Relaxed structures: P41212 MgAs4(101) on P312 SrGeTeO6(11-20)

1 cell of MgAs4(101) on 2 of SrGeTeO6(11-20), with [010] along [0001]; the film is strained by +4.9% and −0.1% in the plane and −1.4% along its normal. The learned potential PET-MAD placed the film on the substrate, for up to three pairs of terminations. DFT then relaxed up to 6 Å on each side of the interface, with the rest of the substrate held and the rest of the film rigid, and the same atoms of each slab alone.

The interface (80 As, 16 Ge, 20 Mg, 96 O, 16 Sr and 16 Te atoms), relaxed in r2SCAN+rVV10:
244
Lattice="5.3973 0 0 0 17.5535 0 0 0 60.48" pbc="T T F"
O 3.788 6.067 7.481
O 3.788 14.844 7.481
O 3.788 2.665 7.568
O 3.788 11.441 7.568
O 4.374 8.753 8.321
O 4.374 17.53 8.321
Sr 5.305 4.234 8.543
Sr 5.305 13.01 8.543
O 1.926 0.047 8.62
Ge 3.187 1.461 8.584
Te 3.145 7.31 8.631
O 1.926 8.824 8.62
Ge 3.187 10.238 8.584
Te 3.145 16.086 8.631
O 1.681 2.544 9.467
O 1.727 6.219 9.456
O 1.681 11.321 9.467
O 1.727 14.995 9.456
O 3.883 1.658 10.285
O 3.917 7.04 10.341
O 3.883 10.435 10.285
O 3.917 15.817 10.341
O 3.716 4.399 10.457
O 3.716 13.176 10.457
Sr 0.233 0.004 10.802
Sr 0.233 8.781 10.802
Te 2.647 2.912 11.095
Ge 2.661 5.836 11.115
Te 2.647 11.689 11.095
Ge 2.661 14.613 11.115
O 1.507 4.414 11.591
O 1.507 13.191 11.591
O 1.619 7.112 12.025
O 1.619 15.888 12.025
O 1.593 1.637 12.09
O 1.593 10.414 12.09
O 3.685 2.79 12.724
O 3.696 5.949 12.7
O 3.685 11.567 12.724
O 3.696 14.726 12.7
O 3.773 0.013 13.037
O 3.773 8.79 13.037
Ge 2.699 1.463 13.642
Sr 0 4.388 13.642
Te 2.699 7.314 13.642
Ge 2.699 10.239 13.642
Sr 0 13.165 13.642
Te 2.699 16.091 13.642
O 1.624 0.013 14.247
O 1.624 8.79 14.247
O 1.624 2.712 14.595
O 1.624 6.052 14.617
O 1.624 11.488 14.595
O 1.624 14.829 14.617
O 3.773 1.664 15.2
O 3.773 7.1 15.222
O 3.773 10.441 15.2
O 3.773 15.877 15.222
O 3.773 4.401 15.571
O 3.773 13.178 15.571
Sr 0 0 16.175
Te 2.699 2.926 16.175
Ge 2.699 5.851 16.175
Sr 0 8.777 16.175
Te 2.699 11.702 16.175
Ge 2.699 14.628 16.175
O 1.624 4.401 16.78
O 1.624 13.178 16.78
O 1.624 7.1 17.129
O 1.624 15.877 17.129
O 1.624 1.664 17.151
O 1.624 10.441 17.151
O 3.773 6.052 17.733
O 3.773 14.829 17.733
O 3.773 2.712 17.756
O 3.773 11.488 17.756
O 3.773 0.013 18.104
O 3.773 8.79 18.104
Ge 2.699 1.463 18.709
Sr 0 4.388 18.709
Te 2.699 7.314 18.709
Ge 2.699 10.239 18.709
Sr 0 13.165 18.709
Te 2.699 16.091 18.709
O 1.624 0.013 19.314
O 1.624 8.79 19.314
O 1.624 2.712 19.662
O 1.624 6.052 19.685
O 1.624 11.488 19.662
O 1.624 14.829 19.685
O 3.773 1.664 20.267
O 3.773 7.1 20.289
O 3.773 10.441 20.267
O 3.773 15.877 20.289
O 3.773 4.401 20.638
O 3.773 13.178 20.638
Sr 0 0 21.243
Te 2.699 2.926 21.243
Ge 2.699 5.851 21.243
Sr 0 8.777 21.243
Te 2.699 11.702 21.243
Ge 2.699 14.628 21.243
O 1.624 4.401 21.848
O 1.624 13.178 21.848
O 1.683 7.186 22.11
O 1.659 10.422 22.217
O 1.696 15.931 22.163
O 1.678 1.641 22.28
O 3.801 2.725 22.822
O 3.789 11.502 22.825
O 3.806 14.796 22.79
O 3.743 6.013 22.855
O 3.887 0 23.245
O 3.862 8.78 23.267
Te 2.666 7.317 23.741
Ge 2.746 10.255 23.761
Sr 5.342 13.138 23.843
Te 2.766 16.097 23.758
Ge 2.793 1.505 23.872
Sr 5.288 4.211 24.073
O 1.629 8.847 24.293
O 1.724 17.545 24.447
O 1.338 6.198 24.599
O 1.586 14.791 24.576
O 1.566 11.418 24.715
O 1.632 2.616 24.865
O 3.885 1.761 25.339
O 3.77 10.551 25.302
O 3.506 7.128 25.442
O 3.738 15.692 25.402
O 3.478 4.636 25.838
Sr 5.283 8.671 25.894
Ge 2.156 5.896 26.227
O 3.618 13.169 26.284
Ge 2.319 14.664 26.251
Sr 0.038 17.446 26.27
Te 2.453 11.573 26.409
Te 2.59 2.993 26.518
O 1.199 13.149 26.562
O 1.177 4.448 26.729
O 1.451 7.197 27.219
O 1.595 15.766 27.308
O 0.929 1.734 27.606
Mg 5.108 12.919 27.734
O 5.147 10.925 27.777
As 4.655 9.659 28.895
As 0.117 2.483 28.964
Mg 1.299 7.193 29.126
As 2.88 5.085 29.32
As 3.964 14.434 29.489
As 2.48 12.611 29.942
As 4.64 0.515 30.147
As 1.87 3.335 30.64
As 1.18 16.634 30.569
As 4.582 6.043 30.704
As 3.859 10.675 30.895
As 2.101 8.975 31.132
As 5.212 14.769 31.528
As 0.089 4.248 32.078
As 1.525 13.095 32.117
Mg 3.818 1.962 32.302
As 3.196 7.178 32.447
As 2.291 17.218 32.691
Mg 0.579 10.594 32.905
Mg 3.21 14.744 33.548
As 5.038 8.099 33.701
As 0.429 0.541 33.952
Mg 1.11 5.737 34.101
As 2.674 3.433 34.339
As 4.333 12.216 34.337
As 2.562 10.647 34.969
As 4.761 16.296 35.241
As 1.791 1.633 35.729
As 4.491 4.284 35.736
As 1.22 14.774 35.679
As 3.919 8.688 35.781
As 2.057 7.173 36.219
As 5.26 12.818 36.498
As 5.372 2.481 37.124
As 1.635 11.249 37.127
Mg 3.812 0.176 37.363
As 3.118 5.373 37.507
As 2.325 15.393 37.757
Mg 0.545 8.755 37.893
Mg 3.248 12.889 38.611
As 5.02 6.241 38.742
As 0.429 16.267 38.993
Mg 1.11 3.91 39.142
As 2.674 1.606 39.381
As 4.333 10.39 39.378
As 2.562 8.82 40.011
As 4.761 14.469 40.283
As 1.22 12.947 40.721
As 4.491 2.457 40.778
As 3.919 6.862 40.822
As 1.791 17.359 40.77
As 2.057 5.347 41.261
As 5.26 10.991 41.539
As 5.372 0.654 42.166
As 1.635 9.422 42.168
Mg 3.812 15.902 42.405
As 3.118 3.546 42.548
As 2.325 13.566 42.798
Mg 0.545 6.928 42.934
Mg 3.248 11.062 43.653
As 5.02 4.414 43.784
As 0.429 14.441 44.035
Mg 1.11 2.084 44.184
As 4.333 8.563 44.42
As 2.674 17.332 44.422
As 2.562 6.994 45.052
As 4.761 12.643 45.324
As 4.491 0.63 45.819
As 1.22 11.12 45.763
As 1.791 15.533 45.812
As 3.919 5.035 45.864
As 2.057 3.52 46.302
As 5.26 9.164 46.581
As 1.635 7.596 47.21
As 5.372 16.381 47.207
Mg 3.812 14.076 47.446
As 3.118 1.72 47.59
As 2.325 11.739 47.84
Mg 0.567 5.069 48.017
Mg 3.221 9.201 48.647
As 4.997 2.602 48.878
As 0.4 12.607 48.973
Mg 1.033 0.191 49.285
As 4.349 6.75 49.41
As 2.569 15.437 49.514
As 2.563 5.203 50.113
As 4.794 10.749 50.13
As 1.353 9.489 50.827
As 1.664 13.6 50.832
As 4.458 16.042 50.92
As 3.926 3.29 50.974
As 2.298 1.465 51.334
As 0.02 7.468 51.487
Mg 3.658 12.129 52.023
As 1.629 5.839 52.278
As 4.022 0.315 52.371
As 5.326 14.302 52.374
Mg 3.135 7.979 52.745
As 2.042 10.268 53.026

The strained slab of P41212 MgAs4(101) alone (80 As and 20 Mg atoms), relaxed in r2SCAN+rVV10:
100
Lattice="5.3973 0 0 0 17.5535 0 0 0 38.4" pbc="T T F"
As 4.703 9.569 6.909
Mg 0.553 11.798 7.169
As 2.543 5.423 7.577
As 4.434 13.948 7.616
Mg 0.919 7.691 7.889
As 5.213 2.662 8.116
As 2.804 12.35 8.449
As 4.748 0.419 8.517
As 1.298 16.55 8.976
As 1.854 3.64 9.087
As 4.309 6.179 9.083
As 4.061 10.289 9.137
As 2.087 9.035 9.815
As 5.328 14.603 9.785
As 5.266 4.331 10.388
As 1.7 13.052 10.511
Mg 3.758 1.925 10.737
As 3.09 7.189 10.991
As 2.293 17.206 11.101
Mg 0.539 10.605 11.327
Mg 3.298 14.725 11.925
As 5.029 8.048 12.145
As 0.423 0.55 12.369
Mg 1.104 5.747 12.518
As 2.668 3.442 12.757
As 4.327 12.226 12.754
As 2.556 10.656 13.387
As 4.755 16.306 13.658
As 1.785 1.642 14.146
As 1.214 14.783 14.097
As 4.485 4.293 14.153
As 3.913 8.698 14.198
As 2.051 7.183 14.636
As 5.254 12.827 14.915
As 5.366 2.491 15.542
As 1.629 11.259 15.544
Mg 3.806 0.185 15.78
As 3.112 5.383 15.924
As 2.319 15.402 16.174
Mg 0.539 8.764 16.31
Mg 3.242 12.898 17.029
As 5.014 6.25 17.16
As 0.423 16.277 17.411
Mg 1.104 3.92 17.559
As 2.668 1.615 17.798
As 4.327 10.399 17.796
As 2.556 8.83 18.428
As 4.755 14.479 18.7
As 1.214 12.956 19.138
As 4.485 2.466 19.195
As 3.913 6.871 19.24
As 1.785 17.369 19.188
As 2.051 5.356 19.678
As 5.254 11.001 19.956
As 5.366 0.664 20.583
As 1.629 9.432 20.586
Mg 3.806 15.912 20.822
As 3.112 3.556 20.966
As 2.319 13.575 21.216
Mg 0.539 6.937 21.352
Mg 3.242 11.071 22.07
As 5.014 4.423 22.201
As 0.423 14.45 22.452
Mg 1.104 2.093 22.601
As 4.327 8.572 22.837
As 2.668 17.342 22.84
As 2.556 7.003 23.47
As 4.755 12.652 23.741
As 4.485 0.64 24.237
As 1.214 11.13 24.18
As 1.785 15.542 24.229
As 3.913 5.044 24.281
As 2.051 3.529 24.719
As 5.254 9.174 24.998
As 1.629 7.605 25.627
As 5.366 16.39 25.625
Mg 3.806 14.085 25.864
As 3.112 1.729 26.007
As 2.319 11.748 26.258
Mg 0.561 5.079 26.434
Mg 3.215 9.211 27.064
As 4.991 2.612 27.296
As 0.394 12.617 27.39
Mg 1.027 0.201 27.703
As 4.343 6.759 27.828
As 2.563 15.446 27.932
As 2.557 5.212 28.53
As 4.788 10.758 28.548
As 1.347 9.499 29.244
As 1.658 13.609 29.249
As 4.452 16.051 29.337
As 3.92 3.3 29.391
As 2.292 1.475 29.751
As 0.014 7.478 29.904
Mg 3.652 12.138 30.44
As 1.623 5.849 30.695
As 4.016 0.324 30.788
As 5.32 14.312 30.791
Mg 3.129 7.988 31.162
As 2.036 10.277 31.443

The interface (80 As, 16 Ge, 20 Mg, 96 O, 16 Sr and 16 Te atoms), relaxed in r2SCAN+rVV10:
244
Lattice="5.3973 0 0 0 17.5535 0 0 0 60.48" pbc="T T F"
O 3.788 6.067 7.195
O 3.788 14.844 7.195
O 3.788 2.665 7.282
O 3.788 11.441 7.282
O 4.374 8.753 8.035
O 4.374 17.53 8.035
O 1.926 0.047 8.335
Ge 3.187 1.461 8.298
Sr 5.305 4.234 8.258
Te 3.145 7.31 8.346
O 1.926 8.824 8.335
Ge 3.187 10.238 8.298
Sr 5.305 13.01 8.258
Te 3.145 16.086 8.346
O 1.681 2.544 9.181
O 1.727 6.219 9.171
O 1.681 11.321 9.181
O 1.727 14.995 9.171
O 3.883 1.658 9.999
O 3.883 10.435 9.999
O 3.917 7.04 10.056
O 3.917 15.817 10.056
O 3.716 4.399 10.171
O 3.716 13.176 10.171
Sr 0.233 0.004 10.516
Sr 0.233 8.781 10.516
Te 2.647 2.912 10.81
Ge 2.661 5.836 10.83
Te 2.647 11.689 10.81
Ge 2.661 14.613 10.83
O 1.507 4.414 11.306
O 1.507 13.191 11.306
O 1.619 7.112 11.739
O 1.619 15.888 11.739
O 1.593 1.637 11.804
O 1.593 10.414 11.804
O 3.685 2.79 12.439
O 3.696 5.949 12.415
O 3.685 11.567 12.439
O 3.696 14.726 12.415
O 3.773 0.013 12.751
O 3.773 8.79 12.751
Ge 2.699 1.463 13.356
Sr 0 4.388 13.356
Te 2.699 7.314 13.356
Ge 2.699 10.239 13.356
Sr 0 13.165 13.356
Te 2.699 16.091 13.356
O 1.624 0.013 13.961
O 1.624 8.79 13.961
O 1.624 2.712 14.309
O 1.624 6.052 14.332
O 1.624 11.488 14.309
O 1.624 14.829 14.332
O 3.773 1.664 14.914
O 3.773 7.1 14.937
O 3.773 10.441 14.914
O 3.773 15.877 14.937
O 3.773 4.401 15.285
O 3.773 13.178 15.285
Sr 0 0 15.89
Te 2.699 2.926 15.89
Ge 2.699 5.851 15.89
Sr 0 8.777 15.89
Te 2.699 11.702 15.89
Ge 2.699 14.628 15.89
O 1.624 4.401 16.495
O 1.624 13.178 16.495
O 1.624 7.1 16.843
O 1.624 15.877 16.843
O 1.624 1.664 16.865
O 1.624 10.441 16.865
O 3.773 6.052 17.448
O 3.773 14.829 17.448
O 3.773 2.712 17.47
O 3.773 11.488 17.47
O 3.773 0.013 17.819
O 3.773 8.79 17.819
Ge 2.699 1.463 18.424
Sr 0 4.388 18.424
Te 2.699 7.314 18.424
Ge 2.699 10.239 18.424
Sr 0 13.165 18.424
Te 2.699 16.091 18.424
O 1.624 0.013 19.028
O 1.624 8.79 19.028
O 1.624 2.712 19.377
O 1.624 6.052 19.399
O 1.624 11.488 19.377
O 1.624 14.829 19.399
O 3.773 1.664 19.982
O 3.773 7.1 20.004
O 3.773 10.441 19.982
O 3.773 15.877 20.004
O 3.773 4.401 20.352
O 3.773 13.178 20.352
Sr 0 0 20.957
Te 2.699 2.926 20.957
Ge 2.699 5.851 20.957
Sr 0 8.777 20.957
Te 2.699 11.702 20.957
Ge 2.699 14.628 20.957
O 1.624 4.401 21.562
O 1.624 13.178 21.562
O 1.657 7.125 21.888
O 1.623 15.879 21.869
O 1.641 1.689 21.983
O 1.654 10.45 21.977
O 3.828 2.688 22.512
O 3.809 11.501 22.508
O 3.771 6.011 22.551
O 3.727 14.764 22.571
O 3.779 17.526 22.828
O 3.876 8.778 22.951
Ge 2.779 1.496 23.54
Te 2.718 7.312 23.476
Ge 2.794 10.269 23.501
Te 2.676 16.118 23.454
Sr 0.022 4.21 23.64
Sr 5.368 13.049 23.603
O 1.611 0.036 24.04
O 1.666 8.824 23.982
O 1.43 14.914 24.426
O 1.834 2.752 24.547
O 1.503 6.148 24.508
O 1.683 11.387 24.585
O 3.998 10.632 24.908
O 3.887 1.448 25.012
O 3.677 7.139 25.125
O 3.614 15.857 25.128
O 3.88 4.537 25.505
Sr 5.357 8.787 25.619
O 3.675 13.305 25.606
Ge 2.64 5.689 25.891
Ge 2.414 14.611 25.927
Sr 0.122 17.388 25.941
Te 2.772 11.642 26.164
Te 2.765 2.624 26.291
O 1.373 13.116 26.594
O 2.108 9.277 26.701
O 1.643 4.401 26.773
O 1.472 1.442 26.941
O 1.89 15.513 27.33
O 2.326 6.665 27.467
As 2.417 8.392 28.142
Mg 1.284 14.004 28.418
Mg 2.087 5.008 28.612
As 0.08 8.893 29.066
As 3.836 3.037 29.375
As 2.286 11.721 29.449
As 2.004 1.47 29.953
As 4.264 7.166 30.242
As 4.052 12.725 30.743
As 0.62 5.602 30.806
As 1.291 10.069 30.891
As 1.654 15.554 31.012
As 3.254 17.259 31.118
As 4.664 3.658 31.566
As 1.092 2.117 32.162
As 4.846 10.942 32.202
Mg 3.324 8.6 32.364
As 2.671 13.828 32.477
As 1.852 6.237 32.804
Mg 0.09 17.216 32.898
Mg 2.727 3.734 33.642
As 4.553 14.721 33.734
As 5.36 7.151 34.013
Mg 0.643 12.347 34.162
As 3.867 1.273 34.399
As 2.207 10.043 34.401
As 2.095 17.257 35.031
As 4.294 5.353 35.303
As 0.753 3.83 35.741
As 1.325 8.243 35.791
As 4.024 10.894 35.798
As 3.452 15.299 35.842
As 1.59 13.784 36.281
As 4.793 1.875 36.559
As 1.168 0.306 37.188
As 4.905 9.091 37.186
Mg 3.345 6.786 37.425
As 2.651 11.983 37.568
As 1.859 4.449 37.819
Mg 0.079 15.365 37.955
Mg 2.781 1.945 38.673
As 4.554 12.851 38.804
As 5.36 5.324 39.055
Mg 0.643 10.521 39.204
As 2.207 8.216 39.443
As 3.867 17 39.44
As 2.095 15.43 40.073
As 4.294 3.526 40.344
As 0.753 2.004 40.783
As 1.325 6.416 40.832
As 4.024 9.067 40.839
As 3.452 13.472 40.884
As 1.59 11.957 41.322
As 4.793 0.048 41.601
As 4.905 7.264 42.228
As 1.168 16.032 42.23
Mg 3.345 4.959 42.466
As 2.651 10.156 42.61
As 1.859 2.623 42.86
Mg 0.079 13.538 42.996
Mg 2.781 0.118 43.715
As 4.554 11.024 43.845
As 5.36 3.497 44.097
Mg 0.643 8.694 44.245
As 2.207 6.389 44.484
As 3.867 15.173 44.482
As 2.095 13.604 45.114
As 4.294 1.699 45.386
As 0.753 0.177 45.824
As 1.325 4.589 45.874
As 4.024 7.24 45.881
As 3.452 11.645 45.925
As 1.59 10.13 46.364
As 4.793 15.774 46.642
As 4.905 5.438 47.269
As 1.168 14.206 47.272
Mg 3.345 3.132 47.508
As 2.651 8.33 47.652
As 1.859 0.796 47.902
Mg 0.017 11.754 48.018
Mg 2.65 15.788 48.846
As 4.492 9.216 48.977
As 5.368 1.665 49.103
Mg 0.694 6.793 49.207
As 3.858 13.395 49.537
As 2.347 4.589 49.581
As 1.941 11.957 50.075
As 4.429 17.273 50.307
As 1.353 2.772 50.867
As 4.307 5.358 50.89
As 3.159 9.992 50.883
As 0.913 15.945 50.998
As 1.825 7.951 51.384
Mg 3.617 1.707 51.705
As 4.831 14.132 51.697
As 1.231 12.58 52.316
As 5.161 3.689 52.457
Mg 5.189 10.436 52.481
As 3.558 6.797 52.751
As 0.231 8.033 53.298

The strained slab of P41212 MgAs4(101) alone (80 As and 20 Mg atoms), relaxed in r2SCAN+rVV10:
100
Lattice="5.3973 0 0 0 17.5535 0 0 0 38.4" pbc="T T F"
As 2.968 7.406 6.755
As 0.902 8.651 7.287
Mg 2.512 4.968 7.543
As 2.501 11.774 7.555
As 4.013 2.864 7.68
As 2.172 1.335 8.305
Mg 0.929 13.764 8.274
As 4.554 7.493 8.643
As 3.673 17.054 8.955
As 1.65 10.122 9.12
As 0.513 5.468 9.168
As 4.073 12.691 9.152
As 1.796 15.708 9.723
As 4.671 3.475 9.933
As 5.084 10.873 10.416
As 1.222 2.082 10.466
Mg 3.425 8.653 10.821
As 2.73 13.835 10.962
As 1.836 6.247 11.063
Mg 5.351 17.213 11.151
Mg 2.749 3.704 12.007
As 4.646 14.681 12.158
As 5.385 7.134 12.378
Mg 0.669 12.33 12.527
As 3.892 1.256 12.763
As 2.232 10.026 12.766
As 2.12 17.24 13.396
As 4.319 5.336 13.667
As 0.778 3.813 14.106
As 1.35 8.226 14.155
As 4.05 10.877 14.162
As 3.478 15.281 14.207
As 1.615 13.766 14.645
As 4.819 1.857 14.924
As 1.194 0.289 15.553
As 4.93 9.074 15.55
Mg 3.37 6.769 15.789
As 2.677 11.966 15.933
As 1.884 4.432 16.183
Mg 0.104 15.348 16.319
Mg 2.807 1.928 17.038
As 4.579 12.834 17.168
As 5.385 5.307 17.419
Mg 0.669 10.503 17.568
As 2.232 8.199 17.807
As 3.892 16.983 17.805
As 2.12 15.413 18.437
As 4.319 3.509 18.709
As 0.778 1.986 19.147
As 1.35 6.399 19.197
As 4.05 9.05 19.204
As 3.478 13.455 19.248
As 1.615 11.94 19.687
As 4.819 0.031 19.965
As 4.93 7.247 20.592
As 1.194 16.015 20.595
Mg 3.37 4.942 20.831
As 2.677 10.139 20.975
As 1.884 2.605 21.225
Mg 0.104 13.521 21.361
Mg 2.807 0.101 22.079
As 4.579 11.007 22.21
As 5.385 3.48 22.461
Mg 0.669 8.677 22.61
As 2.232 6.372 22.849
As 3.892 15.156 22.846
As 2.12 13.587 23.479
As 4.319 1.682 23.75
As 0.778 0.16 24.189
As 1.35 4.572 24.238
As 4.05 7.223 24.245
As 3.478 11.628 24.29
As 1.615 10.113 24.728
As 4.819 15.757 25.007
As 4.93 5.421 25.634
As 1.194 14.189 25.636
Mg 3.37 3.115 25.872
As 2.677 8.312 26.016
As 1.884 0.779 26.266
Mg 0.042 11.737 26.383
Mg 2.675 15.771 27.211
As 4.517 9.199 27.342
As 5.393 1.648 27.468
Mg 0.72 6.776 27.572
As 2.373 4.572 27.945
As 3.884 13.378 27.902
As 1.967 11.94 28.439
As 4.454 17.256 28.671
As 1.378 2.755 29.231
As 3.184 9.975 29.248
As 4.332 5.341 29.255
As 0.938 15.928 29.362
As 1.85 7.933 29.749
Mg 3.643 1.69 30.07
As 4.857 14.115 30.061
As 1.256 12.563 30.681
As 5.187 3.672 30.822
Mg 5.215 10.419 30.845
As 3.584 6.78 31.115
As 0.257 8.016 31.663

The strained slab of P41212 MgAs4(101) alone (80 As and 20 Mg atoms), relaxed in r2SCAN+rVV10:
100
Lattice="5.3973 0 0 0 17.5535 0 0 0 40.32" pbc="T T F"
As 5.185 2.455 6.833
Mg 1.283 0.476 7.564
As 3.643 1.386 8.307
Mg 0.749 4.452 8.336
As 1.937 6.944 8.664
As 0.229 15.872 8.662
As 0.144 8.518 9.29
As 2.419 2.936 9.73
As 2.12 14.978 9.956
As 4.816 0.088 10.12
As 4.186 4.484 10.199
As 5.215 12.007 10.375
As 1.377 10.319 10.486
As 2.768 6.388 10.863
As 2.967 16.726 11.444
As 4.58 7.941 11.469
Mg 1.415 1.449 11.736
As 0.792 13.824 11.759
As 5.354 3.832 12.206
Mg 3.599 10.39 12.274
Mg 0.818 6.338 12.983
As 2.664 12.929 13.049
As 3.44 2.922 13.343
Mg 4.121 15.279 13.492
As 0.287 0.03 13.73
As 1.947 8.8 13.728
As 0.176 10.369 14.36
As 2.374 4.72 14.632
As 4.802 1.83 15.12
As 4.231 6.242 15.07
As 2.105 16.732 15.127
As 1.533 12.328 15.171
As 5.068 13.843 15.61
As 2.874 8.198 15.888
As 2.986 0.982 16.515
As 4.646 9.767 16.518
Mg 1.425 3.287 16.754
As 0.732 15.643 16.898
As 5.337 5.623 17.148
Mg 3.557 12.261 17.284
Mg 0.862 8.127 18.002
As 2.634 14.775 18.133
As 3.44 4.749 18.384
Mg 4.121 17.106 18.533
As 0.287 1.857 18.772
As 1.947 10.627 18.769
As 0.176 12.196 19.402
As 2.374 6.547 19.674
As 4.231 8.069 20.112
As 2.105 1.006 20.169
As 4.802 3.657 20.162
As 1.533 14.154 20.213
As 5.068 15.669 20.651
As 2.874 10.025 20.93
As 2.986 2.808 21.557
As 4.646 11.594 21.559
Mg 1.425 5.114 21.796
As 0.732 17.47 21.939
As 5.337 7.45 22.189
Mg 3.557 14.088 22.326
Mg 0.862 9.954 23.044
As 2.634 16.602 23.175
As 3.44 6.576 23.426
Mg 4.121 1.379 23.575
As 0.287 3.684 23.814
As 1.947 12.453 23.811
As 0.176 14.023 24.443
As 2.374 8.373 24.715
As 2.105 2.832 25.21
As 4.802 5.484 25.203
As 4.231 9.896 25.153
As 1.533 15.981 25.255
As 5.068 17.496 25.693
As 2.874 11.852 25.972
As 2.986 4.635 26.598
As 4.646 13.421 26.601
Mg 1.425 6.941 26.837
As 0.732 1.743 26.981
As 5.337 9.277 27.231
Mg 3.525 15.87 27.352
As 2.663 0.856 28.103
Mg 0.858 11.822 28.097
As 3.451 8.454 28.534
Mg 4.136 3.24 28.577
As 0.294 5.509 28.868
As 1.897 14.279 28.857
As 0.102 15.832 29.421
As 2.533 10.348 29.78
As 1.479 0.197 30.099
As 4.294 11.858 30.059
As 2.142 4.601 30.187
As 4.835 7.297 30.304
As 5.125 1.756 30.587
As 2.936 13.684 31
As 2.981 6.382 31.628
As 4.651 15.316 31.625
Mg 3.451 0.204 31.898
As 0.968 3.296 31.997
Mg 3.996 4.207 32.721
As 2.533 2.2 33.419
